Relaxed structures: Si0.6875Ge0.1875Sn0.125/Si0.65625Ge0.34375 on Si0.75Ge0.25(001)

Each layer is strained to the substrate's lattice, and an alloy is one quasirandom cell.

Bulk Si0.6875Ge0.1875Sn0.125, strained in its (001) plane (6 Ge, 22 Si and 4 Sn atoms), relaxed in r2SCAN+rVV10:
32
Lattice="7.7584 0 0 0 7.7584 0 0 0 11.3883" pbc="T T T"
Si 4.008 3.874 0.629
Si 7.63 3.892 0.607
Ge 7.737 7.732 0.723
Si 3.904 0.002 0.753
Sn 1.909 3.888 2.077
Si 5.853 3.892 2.084
Si 1.944 7.732 2.129
Si 5.815 7.741 2.122
Si 5.945 1.935 3.396
Si 1.79 1.826 3.534
Si 5.819 5.819 3.478
Si 1.949 5.907 3.614
Sn 3.911 2.006 4.864
Si 3.927 5.768 4.867
Si 7.697 1.895 4.962
Ge 7.715 5.858 4.972
Si 7.663 3.851 6.286
Si 7.696 0.024 6.436
Si 3.991 4.006 6.354
Sn 3.916 7.657 6.523
Sn 1.935 3.895 7.797
Ge 5.842 3.901 7.844
Ge 1.798 7.752 7.939
Si 5.947 7.756 7.97
Si 5.835 1.926 9.276
Si 5.856 5.845 9.292
Ge 1.933 1.895 9.41
Ge 1.914 5.869 9.426
Si 3.948 1.903 10.713
Si 7.698 1.945 10.715
Si 7.698 5.806 10.71
Si 3.947 5.853 10.712

A superlattice of the two layers (27 Ge, 63 Si and 6 Sn atoms), relaxed in r2SCAN:
96
Lattice="7.7584 0 0 0 7.7584 0 0 0 33.6153" pbc="T T T"
Si 7.655 3.92 0.588
Si 3.98 3.86 0.667
Ge 0.01 7.688 0.75
Si 3.871 7.757 0.774
Sn 1.892 3.894 2.116
Si 5.865 3.892 2.065
Si 5.814 7.735 2.109
Si 1.945 7.718 2.177
Si 5.955 1.933 3.383
Si 5.818 5.816 3.474
Si 1.78 1.824 3.557
Si 1.953 5.903 3.657
Sn 3.92 2.008 4.858
Si 3.94 5.768 4.887
Si 7.687 1.893 4.974
Ge 7.706 5.859 4.984
Si 7.657 3.851 6.292
Si 7.69 0.024 6.446
Si 3.998 4 6.361
Sn 3.921 7.667 6.535
Sn 1.935 3.896 7.796
Ge 5.844 3.9 7.852
Ge 1.793 7.757 7.948
Si 5.952 0.002 7.985
Si 5.842 1.934 9.285
Si 5.86 5.843 9.295
Ge 1.927 1.904 9.42
Ge 1.908 5.868 9.433
Si 3.953 1.909 10.707
Si 7.693 1.964 10.735
Si 7.692 5.801 10.726
Si 3.951 5.858 10.704
Si 4.018 3.881 12.001
Si 7.627 3.902 12.043
Si 3.915 0.008 12.125
Ge 7.726 7.739 12.11
Sn 1.946 3.9 13.468
Si 5.821 3.906 13.502
Si 1.951 7.743 13.474
Si 5.808 7.751 13.521
Si 5.918 1.943 14.809
Si 1.827 1.82 14.888
Si 5.791 5.838 14.899
Si 1.976 5.941 14.966
Sn 3.894 1.91 16.318
Si 7.733 1.893 16.289
Si 3.894 5.874 16.314
Ge 7.75 5.871 16.299
Si 7.757 0.028 17.729
Ge 7.742 3.854 17.683
Ge 3.897 4.009 17.776
Si 3.875 7.647 17.811
Si 1.927 0.001 19.111
Si 5.837 3.904 19.132
Ge 5.831 7.734 19.14
Ge 1.922 3.88 19.161
Si 1.975 1.904 20.498
Ge 5.782 1.967 20.519
Ge 5.846 5.79 20.585
Ge 1.912 5.859 20.57
Ge 0.034 1.911 21.89
Si 3.845 1.938 21.922
Si 3.875 5.817 21.948
Si 0.003 5.842 21.975
Si 3.874 0.004 23.284
Ge 0.013 3.886 23.319
Si 3.863 3.871 23.292
Si 0.002 7.749 23.312
Si 5.815 0.022 24.627
Si 1.965 3.879 24.685
Si 5.791 3.853 24.66
Si 1.94 7.753 24.653
Si 1.919 1.933 25.997
Si 5.837 1.922 26.002
Si 1.943 5.82 26.02
Ge 5.812 5.832 26.026
Si 0.004 1.915 27.365
Ge 3.873 1.906 27.363
Si 0.032 5.835 27.394
Si 3.844 5.842 27.393
Si 0.044 0.003 28.745
Ge 3.897 3.893 28.764
Ge 7.739 3.867 28.768
Si 3.833 7.737 28.756
Ge 5.811 7.747 30.067
Si 1.946 0.019 30.157
Ge 1.951 3.844 30.2
Si 5.807 3.877 30.172
Ge 5.783 1.916 31.527
Ge 5.798 5.829 31.541
Si 1.973 1.899 31.575
Ge 1.958 5.845 31.579
Ge 0.008 1.913 32.931
Si 7.741 5.823 32.897
Si 3.873 1.903 32.969
Si 3.895 5.835 32.996
